Relaxed surfaces of Sc4Te3Se (Cmmm)

Miller indices refer to the conventional cell with roughly a = 8.2 Å, b = 11.6 Å, c = 4.1 Å. A slab's termination, or an adsorbate's site, needn't be the most stable one. Unless it was free, the lattice is the bulk crystal's, which may come from another functional.

A (010) slab with Sc2SeTe beyond the crystal's formula (10 Sc, 3 Se and 7 Te atoms), relaxed in r2SCAN:
20
Lattice="4.0909 0 0 0 8.1821 0 0 0 26.4851" pbc="T T F"
Te 2.045 4.091 6.918
Se 2.045 0 7.063
Sc 0 1.877 7.556
Sc 0 6.305 7.556
Sc 2.045 0 9.807
Sc 2.045 4.091 9.852
Te 0 2.051 10.374
Te 0 6.131 10.374
Te 2.045 0 13.243
Sc 0 2.277 13.243
Se 2.045 4.091 13.243
Sc 0 5.905 13.243
Te 0 2.051 16.112
Te 0 6.131 16.112
Sc 2.045 4.091 16.634
Sc 2.045 0 16.678
Sc 0 1.877 18.929
Sc 0 6.305 18.929
Se 2.045 0 19.422
Te 2.045 4.091 19.567

A (010) slab with Sc2Te2 beyond the crystal's formula (10 Sc, 2 Se and 8 Te atoms), relaxed in r2SCAN:
20
Lattice="4.0909 0 0 0 8.1821 0 0 0 26.9456" pbc="T T F"
Te 0 2.042 7.37
Te 0 6.14 7.37
Sc 2.045 0 7.967
Sc 2.045 4.091 8.037
Sc 0 2.276 10.372
Sc 0 5.906 10.372
Se 2.045 4.091 10.612
Te 2.045 0 10.738
Sc 2.045 4.091 13.216
Te 0 2.046 13.473
Te 0 6.137 13.473
Sc 2.045 0 13.73
Te 2.045 4.091 16.208
Se 2.045 0 16.334
Sc 0 1.815 16.573
Sc 0 6.367 16.573
Sc 2.045 0 18.909
Sc 2.045 4.091 18.979
Te 0 2.049 19.575
Te 0 6.133 19.575

A (010) slab with Sc2Se2Te2 beyond the crystal's formula (18 Sc, 6 Se and 14 Te atoms), relaxed in r2SCAN:
38
Lattice="8.1817 0 0 0 8.1821 0 0 0 26.4851" pbc="T T F"
Te 6.136 4.091 6.954
Se 6.136 0 7.23
Te 2.045 4.091 7.18
Se 2.045 0 7.308
Sc 4.122 1.868 7.602
Sc 8.151 1.868 7.602
Sc 4.122 6.315 7.602
Sc 8.151 6.315 7.602
Sc 6.136 0 9.993
Sc 2.045 0 10.1
Sc 2.045 4.091 10.196
Te 4.147 2.09 10.37
Te 8.126 2.09 10.37
Te 4.147 6.092 10.37
Te 8.126 6.092 10.37
Se 2.045 4.091 13.091
Te 2.045 0 13.223
Sc 0 2.249 13.243
Sc 4.091 2.249 13.243
Sc 0 5.934 13.243
Sc 4.091 5.934 13.243
Te 6.136 0 13.262
Se 6.136 4.091 13.394
Te 0.056 2.09 16.115
Te 4.035 2.09 16.115
Te 0.056 6.092 16.115
Te 4.035 6.092 16.115
Sc 6.136 4.091 16.289
Sc 6.136 0 16.385
Sc 2.045 0 16.492
Sc 0.031 1.868 18.883
Sc 4.06 1.868 18.883
Sc 0.031 6.315 18.883
Sc 4.06 6.315 18.883
Se 6.136 0 19.177
Se 2.045 0 19.255
Te 6.136 4.091 19.305
Te 2.045 4.091 19.532

A (010) slab with Sc2Te4 beyond the crystal's formula (18 Sc, 4 Se and 16 Te atoms), relaxed in r2SCAN:
38
Lattice="8.1817 0 0 0 8.1821 0 0 0 26.9456" pbc="T T F"
Te 4.117 2.059 7.53
Te 8.156 2.059 7.53
Te 4.117 6.123 7.53
Te 8.156 6.123 7.53
Sc 6.136 0 7.962
Sc 2.045 4.091 8.003
Sc 6.136 4.091 8.042
Sc 0.08 2.261 10.452
Sc 4.01 2.261 10.452
Sc 0.08 5.921 10.452
Sc 4.01 5.921 10.452
Te 2.045 0 10.575
Se 2.045 4.091 10.581
Te 6.136 0 10.745
Se 6.136 4.091 10.674
Sc 2.045 4.091 13.176
Sc 6.136 4.091 13.415
Sc 2.045 0 13.53
Te 0 2.046 13.473
Te 4.091 2.046 13.473
Te 0 6.137 13.473
Te 4.091 6.137 13.473
Sc 6.136 0 13.77
Te 2.045 4.091 16.201
Se 2.045 0 16.271
Se 6.136 0 16.365
Te 6.136 4.091 16.37
Sc 4.171 1.83 16.493
Sc 8.101 1.83 16.493
Sc 4.171 6.352 16.493
Sc 8.101 6.352 16.493
Sc 2.045 0 18.903
Sc 6.136 0 18.942
Sc 2.045 4.091 18.984
Te 0.026 2.032 19.416
Te 4.065 2.032 19.416
Te 0.026 6.15 19.416
Te 4.065 6.15 19.416

A (201) slab with H added as an adsorbate (1 H, 12 Sc, 3 Se and 9 Te atoms), relaxed in RPBE with the first 15 atoms held:
25
Lattice="8.2888 0 0 -0.0128 8.2888 0 0 0 21.1376" pbc="T T F"
Te 7.209 3.049 6.089
Te 3.038 7.214 6.089
Te 7.211 7.222 6.234
Se 3.055 3.06 6.321
Sc 5.001 1.104 6.577
Sc 1.096 5.002 6.577
Sc 5.015 5.023 6.58
Sc 1.096 1.098 6.744
Sc 2.965 2.969 9.239
Se 1.034 1.036 9.319
Te 5.179 1.036 9.319
Sc 7.379 2.977 9.319
Te 1.028 5.18 9.319
Te 5.172 5.18 9.319
Sc 2.966 7.383 9.319
Sc 7.373 7.407 9.348
H 8.173 2.991 11.106
Sc 0.483 1.267 11.929
Sc 5.195 0.914 12.126
Sc 0.335 4.657 12.056
Sc 5.169 5.14 12.141
Se 7.153 7.162 12.198
Te 2.9 3.054 12.346
Te 2.974 7.234 12.362
Te 6.78 2.976 13.641

A (201) slab with H added as an adsorbate (1 H, 12 Sc, 3 Se and 9 Te atoms), relaxed in RPBE with the first 15 atoms held:
25
Lattice="8.2888 0 0 -0.0128 8.2888 0 0 0 21.1376" pbc="T T F"
Te 7.209 3.049 6.089
Te 3.038 7.214 6.089
Te 7.211 7.222 6.234
Se 3.055 3.06 6.321
Sc 5.001 1.104 6.577
Sc 1.096 5.002 6.577
Sc 5.015 5.023 6.58
Sc 1.096 1.098 6.744
Sc 2.965 2.969 9.239
Se 1.034 1.036 9.319
Te 5.179 1.036 9.319
Sc 7.379 2.977 9.319
Te 1.028 5.18 9.319
Te 5.172 5.18 9.319
Sc 2.966 7.383 9.319
Sc 7.399 7.411 9.343
Sc 0.949 0.951 11.881
Sc 5.322 0.962 12.069
Sc 0.954 5.324 12.069
Se 7.265 7.276 12.226
Sc 5.271 5.28 12.313
Te 3.08 3.084 12.358
Te 7.311 3.097 12.488
Te 3.086 7.315 12.488
H 5.274 5.282 14.14

A (201) slab with OH added as an adsorbate (1 H, 1 O, 12 Sc, 3 Se and 9 Te atoms), relaxed in RPBE with the first 15 atoms held:
26
Lattice="8.2888 0 0 -0.0128 8.2888 0 0 0 21.1376" pbc="T T F"
Te 7.209 3.049 6.089
Te 3.038 7.214 6.089
Te 7.211 7.222 6.234
Se 3.055 3.06 6.321
Sc 5.001 1.104 6.577
Sc 1.096 5.002 6.577
Sc 5.015 5.023 6.58
Sc 1.096 1.098 6.744
Sc 2.965 2.969 9.239
Se 1.034 1.036 9.319
Te 5.179 1.036 9.319
Sc 7.379 2.977 9.319
Te 1.028 5.18 9.319
Te 5.172 5.18 9.319
Sc 2.966 7.383 9.319
Sc 7.407 7.418 9.319
Sc 0.947 0.951 11.877
Sc 5.344 0.969 12.058
Sc 0.958 5.348 12.058
Se 7.266 7.281 12.198
Te 3.092 3.098 12.348
Te 7.328 3.106 12.449
Te 3.092 7.336 12.448
Sc 5.282 5.294 12.602
O 5.3 5.313 14.469
H 5.016 5 15.335

A (201) slab with OH added as an adsorbate (1 H, 1 O, 12 Sc, 3 Se and 9 Te atoms), relaxed in RPBE with the first 15 atoms held:
26
Lattice="8.2888 0 0 -0.0128 8.2888 0 0 0 21.1376" pbc="T T F"
Te 7.209 3.049 6.089
Te 3.038 7.214 6.089
Te 7.211 7.222 6.234
Se 3.055 3.06 6.321
Sc 5.001 1.104 6.577
Sc 1.096 5.002 6.577
Sc 5.015 5.023 6.58
Sc 1.096 1.098 6.744
Sc 2.965 2.969 9.239
Se 1.034 1.036 9.319
Te 5.179 1.036 9.319
Sc 7.379 2.977 9.319
Te 1.028 5.18 9.319
Te 5.172 5.18 9.319
Sc 2.966 7.383 9.319
Sc 7.418 7.431 9.185
Sc 0.895 1.182 11.863
Se 7.533 7.208 11.922
Sc 0.917 4.938 12.046
Sc 5.326 5.694 12.337
Te 2.763 7.252 12.313
Sc 5.372 0.45 12.355
Te 3.147 3.067 12.412
Te 7.026 3.068 12.539
O 5.436 7.196 13.914
H 4.682 7.206 14.529

A (201) slab (12 Sc, 3 Se and 9 Te atoms), relaxed in RPBE with the first 15 atoms held:
24
Lattice="8.2888 0 0 -0.0128 8.2888 0 0 0 21.1376" pbc="T T F"
Te 7.209 3.049 6.089
Te 3.038 7.214 6.089
Te 7.211 7.222 6.234
Se 3.055 3.06 6.321
Sc 5.001 1.104 6.577
Sc 1.096 5.002 6.577
Sc 5.015 5.023 6.58
Sc 1.096 1.098 6.744
Sc 2.965 2.969 9.239
Se 1.034 1.036 9.319
Te 5.179 1.036 9.319
Sc 7.379 2.977 9.319
Te 1.028 5.18 9.319
Te 5.172 5.18 9.319
Sc 2.966 7.383 9.319
Sc 7.382 7.394 9.401
Sc 0.975 0.977 11.894
Sc 5.373 0.976 12.06
Sc 5.336 5.345 12.058
Sc 0.968 5.375 12.06
Se 7.296 7.307 12.319
Te 3.139 3.144 12.403
Te 7.318 3.157 12.546
Te 3.146 7.323 12.546
